Relaxed surfaces of Y2ZrN3 (P-3m1)

Miller indices refer to the conventional cell with roughly a = 3.3 Å, c = 8.2 Å. A slab's termination, or an adsorbate's site, needn't be the most stable one. Unless it was free, the lattice is the bulk crystal's, which may come from another functional.

A (0001) slab (12 N, 8 Y and 4 Zr atoms), relaxed in PBEsol with the first 12 atoms held:
24
Lattice="3.3389 0 0 0 5.7831 0 0 0 31.8217" pbc="T T F"
N 0 1.928 11.931
N 1.669 4.819 11.931
Zr 0 0 13.18
Zr 1.669 2.892 13.18
N 1.669 0.964 14.428
N 0 3.855 14.428
Y 0 1.928 15.911
Y 1.669 4.819 15.911
N 0 0 17.31
N 1.669 2.892 17.31
Y 1.669 0.964 18.709
Y 0 3.855 18.709
Y 1.669 4.581 7.855
N 0 5.576 8.946
N 1.669 3.009 9.252
Y 1.669 1.013 10.264
Y 0 3.832 10.515
N 0 1.896 20.167
N 1.669 4.831 20.212
Zr 1.669 2.939 21.375
Zr 0 5.749 21.542
N 0 3.757 22.538
N 1.669 1.098 22.741
Y 0 2.101 23.945
